Relaxed structures from a DFT study of In on Ir's site at the 1/2⟨110⟩ 60° dislocation in Ir (Fm-3m)

They can include metastable forms and reference structures, such as a clean host or a free molecule. Learned potentials proposed many of the starting structures, and made any amorphous part.

The defect in the dipole's cell (InIr629), relaxed in PBEsol with the first 423 atoms held:
630
Lattice="41.2196 0 -0.6772 1.2199 26.5685 0.7014 0 0 8.1259" pbc="T T T"
Ir 32.51 5.323 -0.163
Ir 27.737 5.492 -0.171
Ir 22.82 5.698 -0.175
Ir 40.429 3.069 -0.131
Ir 37.247 5.254 -0.142
Ir 34.148 7.5 -0.118
Ir 38.822 7.468 -0.115
Ir 29.502 7.641 -0.119
Ir 24.94 7.872 -0.109
Ir 20.484 8.04 -0.073
Ir 35.735 9.694 -0.085
Ir 40.367 9.702 -0.11
Ir 31.114 9.81 -0.072
Ir 26.536 10.019 -0.053
Ir 16.011 7.983 0.024
Ir 21.998 10.23 -0.01
Ir 23.564 12.403 0.025
Ir 17.475 10.246 0.074
Ir 19.005 12.484 0.07
Ir 15.953 14.682 0.139
Ir 20.551 14.695 0.09
Ir 22.118 16.889 0.12
Ir 12.946 10.178 0.213
Ir 14.444 12.432 0.158
Ir 11.351 14.57 0.23
Ir 11.497 7.925 0.259
Ir 9.859 12.287 0.304
Ir 8.376 9.992 0.387
Ir 5.27 12.09 0.448
Ir 6.76 14.384 0.36
Ir 3.665 16.476 0.445
Ir 2.274 7.549 0.544
Ir 6.922 7.704 0.468
Ir 3.773 9.811 0.503
Ir 2.172 14.21 0.516
Ir 2.463 0.949 0.604
Ir 3.997 3.19 0.607
Ir 0.762 5.301 0.563
Ir 5.506 5.436 0.586
Ir 0.671 11.952 0.553
Ir 7.292 1.122 0.678
Ir 8.803 3.365 0.669
Ir 10.305 5.602 0.677
Ir 12.145 1.304 0.775
Ir 17.028 1.386 0.948
Ir 13.699 3.519 0.879
Ir 21.9 1.357 1.022
Ir 18.641 3.585 1.041
Ir 23.597 3.489 1.104
Ir 15.245 5.711 1.092
Ir 38.034 3.048 1.187
Ir 34.88 5.274 1.2
Ir 39.614 5.263 1.228
Ir 30.131 5.398 1.186
Ir 25.317 5.599 1.183
Ir 20.22 5.746 1.175
Ir 36.484 7.469 1.239
Ir 41.159 7.496 1.235
Ir 31.819 7.558 1.235
Ir 27.206 7.746 1.238
Ir 18.258 8.008 1.315
Ir 22.705 7.995 1.259
Ir 33.421 9.737 1.276
Ir 38.051 9.682 1.26
Ir 28.818 9.905 1.289
Ir 24.265 10.141 1.319
Ir 39.591 11.913 1.266
Ir 3.972 20.985 1.343
Ir 2.131 25.277 1.271
Ir 19.733 10.259 1.379
Ir 25.842 12.299 1.363
Ir 21.284 12.469 1.398
Ir 22.851 14.649 1.43
Ir 5.482 23.209 1.39
Ir 6.988 25.452 1.382
Ir 13.752 7.978 1.495
Ir 15.216 10.219 1.49
Ir 16.726 12.467 1.462
Ir 13.652 14.636 1.533
Ir 18.251 14.704 1.465
Ir 15.171 16.891 1.512
Ir 19.802 16.921 1.481
Ir 12.038 19.034 1.535
Ir 16.707 19.131 1.51
Ir 21.382 19.122 1.511
Ir 8.789 21.141 1.481
Ir 13.537 21.285 1.504
Ir 18.272 21.353 1.531
Ir 10.291 23.387 1.456
Ir 15.081 23.522 1.514
Ir 11.82 25.629 1.454
Ir 12.154 12.372 1.579
Ir 9.054 14.484 1.645
Ir 10.546 16.768 1.584
Ir 7.398 18.868 1.626
Ir 19.867 23.557 1.579
Ir 16.652 25.742 1.564
Ir 21.483 25.749 1.647
Ir 9.222 7.81 1.74
Ir 10.664 10.097 1.656
Ir 7.565 12.187 1.735
Ir 5.95 16.577 1.71
Ir 6.079 9.893 1.807
Ir 4.466 14.286 1.794
Ir 0.049 0.886 1.904
Ir 1.602 3.119 1.934
Ir 3.131 5.362 1.928
Ir 4.603 7.618 1.871
Ir 1.461 9.747 1.895
Ir 2.972 12.011 1.86
Ir 2.84 18.652 1.851
Ir 4.875 1.031 1.997
Ir 6.399 3.274 1.99
Ir 7.892 5.521 1.958
Ir 9.719 1.218 2.072
Ir 11.224 3.461 2.081
Ir 14.583 1.353 2.225
Ir 19.468 1.397 2.347
Ir 16.165 3.555 2.34
Ir 12.782 5.647 2.277
Ir 21.138 3.581 2.435
Ir 32.51 5.323 2.546
Ir 27.737 5.492 2.538
Ir 17.706 5.741 2.507
Ir 22.82 5.698 2.534
Ir 40.429 3.069 2.577
Ir 37.247 5.254 2.567
Ir 34.148 7.5 2.59
Ir 38.822 7.468 2.594
Ir 29.502 7.641 2.589
Ir 24.94 7.872 2.6
Ir 20.484 8.04 2.636
Ir 35.735 9.694 2.624
Ir 40.367 9.702 2.598
Ir 31.114 9.81 2.636
Ir 16.011 7.983 2.732
Ir 26.536 10.019 2.656
Ir 21.998 10.23 2.698
Ir 23.564 12.403 2.733
Ir 3.046 23.114 2.665
Ir 4.559 25.355 2.693
Ir 17.475 10.246 2.783
Ir 19.005 12.484 2.778
Ir 15.953 14.682 2.848
Ir 20.551 14.695 2.799
Ir 17.486 16.921 2.847
Ir 22.118 16.889 2.828
Ir 6.395 21.055 2.807
Ir 11.166 21.22 2.848
Ir 7.888 23.301 2.78
Ir 12.688 23.464 2.837
Ir 9.407 25.544 2.772
Ir 12.946 10.178 2.922
Ir 14.444 12.432 2.867
Ir 11.351 14.57 2.938
Ir 12.857 16.839 2.896
Ir 9.711 18.96 2.923
Ir 14.371 19.093 2.871
Ir 19.045 19.142 2.863
Ir 15.905 21.333 2.87
Ir 20.639 21.343 2.898
Ir 17.475 23.554 2.904
Ir 14.233 25.7 2.857
Ir 11.497 7.925 2.968
Ir 9.859 12.287 3.013
Ir 8.244 16.68 2.993
Ir 19.07 25.762 2.969
Ir 8.376 9.992 3.096
Ir 6.76 14.384 3.069
Ir 5.106 18.754 3.079
Ir 6.922 7.704 3.177
Ir 3.773 9.811 3.212
Ir 5.27 12.09 3.156
Ir 2.172 14.21 3.225
Ir 3.665 16.476 3.154
Ir 2.463 0.949 3.312
Ir 3.997 3.19 3.316
Ir 0.762 5.301 3.272
Ir 5.506 5.436 3.295
Ir 2.274 7.549 3.253
Ir 0.671 11.952 3.262
Ir 7.292 1.122 3.386
Ir 8.803 3.365 3.377
Ir 10.305 5.602 3.386
Ir 12.145 1.304 3.484
Ir 13.699 3.519 3.587
Ir 17.028 1.386 3.657
Ir 21.9 1.357 3.731
Ir 18.641 3.585 3.749
Ir 23.597 3.489 3.813
Ir 15.245 5.711 3.801
Ir 38.034 3.048 3.895
Ir 34.88 5.274 3.908
Ir 39.614 5.263 3.937
Ir 30.131 5.398 3.894
Ir 25.317 5.599 3.892
Ir 20.22 5.746 3.883
Ir 36.484 7.469 3.947
Ir 41.159 7.496 3.944
Ir 31.819 7.558 3.943
Ir 27.206 7.746 3.947
Ir 18.258 8.008 4.023
Ir 22.705 7.995 3.968
Ir 33.421 9.737 3.985
Ir 38.051 9.682 3.968
Ir 28.818 9.905 3.998
Ir 24.265 10.141 4.028
Ir 39.591 11.913 3.974
Ir 2.131 25.277 3.98
Ir 19.733 10.259 4.088
Ir 25.842 12.299 4.071
Ir 21.284 12.469 4.106
Ir 22.851 14.649 4.139
Ir 3.972 20.985 4.051
Ir 5.482 23.209 4.098
Ir 6.988 25.452 4.091
Ir 13.752 7.978 4.203
Ir 15.216 10.219 4.199
Ir 16.726 12.467 4.17
Ir 13.652 14.636 4.241
Ir 18.251 14.704 4.174
Ir 15.171 16.891 4.221
Ir 19.802 16.921 4.19
Ir 12.038 19.034 4.244
Ir 16.707 19.132 4.218
Ir 21.382 19.122 4.219
Ir 8.789 21.141 4.19
Ir 13.537 21.285 4.213
Ir 18.272 21.353 4.239
Ir 10.291 23.387 4.164
Ir 15.081 23.522 4.222
Ir 11.82 25.629 4.163
Ir 12.154 12.372 4.288
Ir 10.546 16.768 4.292
Ir 7.398 18.868 4.335
Ir 19.867 23.557 4.287
Ir 16.652 25.742 4.273
Ir 9.222 7.81 4.449
Ir 10.664 10.097 4.365
Ir 7.565 12.187 4.444
Ir 9.054 14.484 4.353
Ir 5.95 16.577 4.419
Ir 21.483 25.749 4.355
Ir 6.079 9.893 4.516
Ir 4.466 14.286 4.503
Ir 0.049 0.886 4.613
Ir 1.602 3.119 4.642
Ir 3.131 5.362 4.637
Ir 4.603 7.618 4.579
Ir 1.461 9.747 4.604
Ir 2.972 12.011 4.569
Ir 2.84 18.652 4.56
Ir 4.875 1.031 4.705
Ir 6.399 3.274 4.699
Ir 7.892 5.521 4.667
Ir 9.719 1.218 4.78
Ir 11.224 3.461 4.79
Ir 14.583 1.353 4.933
Ir 16.165 3.555 5.048
Ir 12.782 5.647 4.985
Ir 19.468 1.397 5.056
Ir 21.138 3.581 5.144
Ir 27.737 5.492 5.246
Ir 17.706 5.741 5.216
Ir 22.82 5.698 5.243
Ir 40.429 3.069 5.286
Ir 32.51 5.323 5.254
Ir 37.247 5.254 5.275
Ir 34.148 7.5 5.299
Ir 38.822 7.468 5.302
Ir 29.502 7.641 5.298
Ir 24.94 7.872 5.308
Ir 20.484 8.04 5.344
Ir 35.735 9.694 5.333
Ir 40.367 9.702 5.307
Ir 31.114 9.81 5.345
Ir 16.011 7.983 5.441
Ir 26.536 10.019 5.365
Ir 21.998 10.23 5.407
Ir 23.564 12.403 5.442
Ir 3.046 23.114 5.374
Ir 4.559 25.355 5.402
Ir 17.475 10.246 5.492
Ir 19.005 12.484 5.487
Ir 20.551 14.695 5.508
Ir 22.118 16.889 5.537
Ir 6.395 21.055 5.516
Ir 7.888 23.301 5.489
Ir 12.688 23.464 5.546
Ir 9.407 25.544 5.481
Ir 12.946 10.178 5.63
Ir 14.444 12.432 5.576
Ir 11.351 14.57 5.647
Ir 15.953 14.682 5.556
Ir 12.857 16.839 5.605
Ir 17.486 16.921 5.556
Ir 9.711 18.96 5.631
Ir 14.371 19.093 5.58
Ir 19.045 19.142 5.572
Ir 11.166 21.22 5.557
Ir 15.905 21.333 5.579
Ir 20.639 21.343 5.607
Ir 17.475 23.554 5.613
Ir 14.233 25.7 5.565
Ir 11.497 7.925 5.676
Ir 9.859 12.287 5.722
Ir 8.244 16.68 5.702
Ir 19.07 25.762 5.678
Ir 8.376 9.992 5.804
Ir 6.76 14.384 5.778
Ir 5.106 18.754 5.788
Ir 6.922 7.704 5.885
Ir 3.773 9.811 5.921
Ir 5.27 12.09 5.865
Ir 2.172 14.21 5.933
Ir 3.665 16.476 5.862
Ir 2.463 0.949 6.021
Ir 3.997 3.19 6.024
Ir 0.762 5.301 5.981
Ir 5.506 5.436 6.003
Ir 2.274 7.549 5.961
Ir 0.671 11.952 5.971
Ir 7.292 1.122 6.095
Ir 8.803 3.365 6.086
Ir 10.305 5.602 6.094
Ir 12.145 1.304 6.192
Ir 13.699 3.519 6.296
Ir 17.028 1.386 6.366
Ir 21.9 1.357 6.439
Ir 23.597 3.489 6.521
Ir 18.641 3.585 6.458
Ir 15.245 5.711 6.509
Ir 38.034 3.048 6.604
Ir 34.88 5.274 6.617
Ir 39.614 5.263 6.645
Ir 30.131 5.398 6.603
Ir 25.317 5.599 6.6
Ir 20.22 5.746 6.592
Ir 36.484 7.469 6.656
Ir 41.159 7.496 6.652
Ir 31.819 7.558 6.652
Ir 27.206 7.746 6.655
Ir 18.258 8.008 6.732
Ir 22.705 7.995 6.677
Ir 33.421 9.737 6.694
Ir 38.051 9.682 6.677
Ir 28.818 9.905 6.707
Ir 24.265 10.141 6.737
Ir 39.591 11.913 6.683
Ir 2.131 25.277 6.689
Ir 19.733 10.259 6.796
Ir 25.842 12.299 6.78
Ir 21.284 12.469 6.815
Ir 22.851 14.649 6.848
Ir 3.972 20.985 6.76
Ir 5.482 23.209 6.807
Ir 6.988 25.452 6.799
Ir 13.752 7.978 6.912
Ir 15.216 10.219 6.908
Ir 16.726 12.467 6.879
Ir 18.251 14.704 6.882
Ir 15.171 16.891 6.929
Ir 19.802 16.921 6.899
Ir 16.707 19.132 6.927
Ir 21.382 19.122 6.928
Ir 8.789 21.141 6.899
Ir 13.537 21.285 6.922
Ir 18.272 21.353 6.948
Ir 10.291 23.387 6.873
Ir 15.081 23.522 6.931
Ir 11.82 25.629 6.871
Ir 12.154 12.372 6.997
Ir 13.652 14.636 6.95
Ir 10.546 16.768 7.001
Ir 7.398 18.868 7.043
Ir 12.038 19.034 6.952
Ir 19.867 23.557 6.996
Ir 16.652 25.742 6.982
Ir 10.664 10.097 7.074
Ir 9.054 14.484 7.062
Ir 5.95 16.577 7.128
Ir 21.483 25.749 7.064
Ir 9.222 7.81 7.158
Ir 6.079 9.893 7.224
Ir 7.565 12.187 7.153
Ir 4.466 14.286 7.211
Ir 0.049 0.886 7.322
Ir 3.131 5.362 7.346
Ir 4.603 7.618 7.288
Ir 1.461 9.747 7.313
Ir 2.972 12.011 7.277
Ir 2.84 18.652 7.269
Ir 4.875 1.031 7.414
Ir 1.602 3.119 7.351
Ir 6.399 3.274 7.407
Ir 7.892 5.521 7.376
Ir 9.719 1.218 7.489
Ir 11.224 3.461 7.498
Ir 14.583 1.353 7.642
Ir 12.782 5.647 7.694
Ir 19.468 1.397 7.765
Ir 16.165 3.555 7.757
Ir 21.138 3.581 7.852
Ir 17.706 5.741 7.925
Ir 3.046 23.114 8.083
Ir 4.559 25.355 8.11
Ir 6.395 21.055 8.225
Ir 7.888 23.301 8.198
Ir 9.407 25.544 8.19
Ir 12.857 16.839 8.313
Ir 17.486 16.921 8.265
Ir 9.711 18.96 8.34
Ir 14.371 19.093 8.289
Ir 19.045 19.142 8.28
Ir 11.166 21.22 8.266
Ir 15.905 21.333 8.287
Ir 20.639 21.343 8.316
Ir 12.688 23.464 8.254
Ir 17.475 23.554 8.321
Ir 14.233 25.7 8.274
Ir 8.244 16.68 8.411
Ir 19.07 25.762 8.387
Ir 5.106 18.754 8.497
Ir 34.022 0.872 -0.254
Ir 29.192 1.039 -0.289
Ir 24.336 1.261 -0.313
Ir 38.858 0.863 -0.185
Ir 35.644 3.058 -0.191
Ir 30.858 3.165 -0.221
Ir 26.029 3.374 -0.239
Ir 37.292 11.903 -0.065
Ir 38.821 14.136 -0.056
Ir 40.336 16.378 -0.078
Ir 41.802 18.623 -0.058
Ir 32.692 11.98 -0.033
Ir 28.116 12.177 -0.008
Ir 34.265 14.147 -0.001
Ir 29.702 14.338 0.035
Ir 35.813 16.358 0.02
Ir 25.142 14.567 0.063
Ir 31.272 16.486 0.076
Ir 26.72 16.737 0.106
Ir 32.838 18.592 0.149
Ir 37.292 18.602 0.092
Ir 28.331 18.899 0.157
Ir 23.711 19.074 0.159
Ir 35.409 20.863 0.242
Ir 30.105 21.038 0.217
Ir 25.369 21.24 0.206
Ir 40.264 20.883 0.281
Ir 31.882 23.182 0.315
Ir 27.05 23.38 0.27
Ir 28.732 25.497 0.341
Ir 23.893 25.696 0.314
Ir 36.889 23.042 0.364
Ir 38.492 25.233 0.441
Ir 33.611 25.265 0.369
Ir 41.794 23.076 0.476
Ir 36.434 0.849 1.127
Ir 31.617 0.934 1.08
Ir 26.765 1.151 1.054
Ir 33.252 3.095 1.147
Ir 28.449 3.263 1.125
Ir 34.993 11.922 1.308
Ir 30.398 12.068 1.333
Ir 36.542 14.128 1.332
Ir 41.103 14.16 1.253
Ir 38.075 16.36 1.331
Ir 31.98 14.225 1.372
Ir 27.426 14.462 1.404
Ir 33.552 16.378 1.41
Ir 29.006 16.627 1.449
Ir 39.544 18.613 1.39
Ir 24.423 16.826 1.468
Ir 35.066 18.577 1.474
Ir 30.611 18.79 1.499
Ir 26.027 18.997 1.512
Ir 32.581 20.919 1.588
Ir 37.843 20.869 1.597
Ir 27.74 21.152 1.573
Ir 23.002 21.307 1.556
Ir 29.467 23.272 1.636
Ir 24.647 23.47 1.614
Ir 34.339 23.016 1.662
Ir 31.159 25.388 1.712
Ir 26.309 25.606 1.683
Ir 39.349 23.059 1.755
Ir 36.037 25.214 1.757
Ir 1.384 16.41 1.885
Ir 40.921 25.247 1.854
Ir 29.2 1.027 2.419
Ir 24.335 1.262 2.396
Ir 1.494 20.934 2.433
Ir 34.021 0.868 2.453
Ir 38.854 0.86 2.523
Ir 35.642 3.058 2.518
Ir 30.854 3.168 2.488
Ir 26.029 3.373 2.47
Ir 37.292 11.904 2.644
Ir 40.336 16.378 2.631
Ir 41.802 18.624 2.65
Ir 32.693 11.978 2.675
Ir 28.116 12.179 2.701
Ir 38.822 14.134 2.652
Ir 34.261 14.161 2.71
Ir 29.704 14.346 2.743
Ir 35.82 16.355 2.73
Ir 25.142 14.569 2.772
Ir 31.278 16.499 2.785
Ir 26.722 16.737 2.815
Ir 32.852 18.631 2.84
Ir 37.299 18.599 2.798
Ir 28.329 18.896 2.864
Ir 23.709 19.074 2.867
Ir 35.278 20.869 2.928
Ir 30.151 21.046 2.921
Ir 25.384 21.241 2.915
Ir 40.265 20.886 2.989
Ir 31.908 23.145 3.005
Ir 27.052 23.385 2.979
Ir 22.257 23.531 2.954
Ir 28.728 25.5 3.05
Ir 23.893 25.696 3.023
Ir 36.867 23.02 3.065
Ir 38.476 25.222 3.146
Ir 33.607 25.259 3.085
Ir 41.804 23.076 3.184
Ir 36.433 0.849 3.832
Ir 31.617 0.934 3.789
Ir 26.766 1.151 3.763
Ir 28.448 3.264 3.831
Ir 33.252 3.095 3.855
Ir 34.993 11.922 4.015
Ir 30.399 12.068 4.042
Ir 36.543 14.127 4.041
Ir 41.102 14.16 3.962
Ir 38.076 16.359 4.042
Ir 31.98 14.227 4.082
Ir 27.426 14.462 4.112
Ir 33.553 16.376 4.111
Ir 39.544 18.615 4.102
Ir 29.005 16.626 4.157
Ir 24.423 16.826 4.176
Ir 35.069 18.574 4.178
Ir 30.61 18.789 4.218
Ir 26.026 18.996 4.222
Ir 32.594 20.897 4.246
Ir 37.856 20.867 4.296
Ir 27.74 21.15 4.268
Ir 23.002 21.306 4.261
Ir 29.47 23.27 4.34
Ir 24.647 23.47 4.323
Ir 34.345 23.006 4.39
Ir 31.16 25.389 4.418
Ir 26.31 25.605 4.392
Ir 39.356 23.06 4.462
Ir 36.034 25.213 4.462
Ir 1.384 16.41 4.594
Ir 40.924 25.249 4.56
Ir 29.19 1.042 5.129
Ir 24.335 1.261 5.104
Ir 1.496 20.934 5.143
Ir 34.021 0.871 5.16
Ir 38.859 0.863 5.231
Ir 35.644 3.058 5.226
Ir 30.857 3.166 5.196
Ir 26.028 3.374 5.179
Ir 40.336 16.379 5.34
Ir 37.292 11.903 5.353
Ir 32.692 11.979 5.384
Ir 28.115 12.176 5.409
Ir 34.264 14.147 5.419
Ir 38.822 14.135 5.361
Ir 35.814 16.356 5.443
Ir 41.802 18.624 5.359
Ir 29.701 14.339 5.451
Ir 25.142 14.567 5.481
Ir 31.272 16.484 5.493
Ir 26.719 16.736 5.522
Ir 32.841 18.574 5.516
Ir 37.294 18.603 5.506
Ir 28.329 18.898 5.571
Ir 23.711 19.073 5.576
Ir 35.421 20.857 5.604
Ir 30.104 21.03 5.628
Ir 25.368 21.24 5.625
Ir 40.267 20.883 5.696
Ir 31.88 23.169 5.704
Ir 27.05 23.379 5.688
Ir 22.256 23.53 5.663
Ir 23.892 25.695 5.731
Ir 36.901 23.043 5.769
Ir 33.606 25.259 5.794
Ir 28.732 25.496 5.758
Ir 41.792 23.077 5.891
Ir 38.496 25.233 5.852
Ir 31.612 0.934 6.497
Ir 36.437 0.852 6.542
Ir 26.767 1.15 6.471
Ir 28.45 3.263 6.541
Ir 33.253 3.095 6.564
Ir 34.992 11.923 6.725
Ir 36.543 14.126 6.749
Ir 41.102 14.16 6.67
Ir 38.074 16.36 6.749
Ir 30.399 12.069 6.751
Ir 31.981 14.231 6.791
Ir 27.426 14.463 6.821
Ir 33.548 16.397 6.829
Ir 39.543 18.617 6.811
Ir 29 16.615 6.865
Ir 24.424 16.826 6.885
Ir 35.059 18.598 6.89
Ir 30.596 18.762 6.918
Ir 26.031 18.999 6.93
In 32.795 20.939 6.974
Ir 37.827 20.871 7.01
Ir 27.753 21.151 6.983
Ir 23.002 21.307 6.972
Ir 29.48 23.266 7.05
Ir 24.65 23.469 7.032
Ir 34.486 23.091 7.102
Ir 31.163 25.382 7.123
Ir 26.309 25.606 7.101
Ir 39.347 23.056 7.171
Ir 36.083 25.248 7.175
Ir 1.384 16.409 7.303
Ir 40.921 25.249 7.271
Ir 1.486 20.934 7.85
Ir 22.256 23.53 8.371
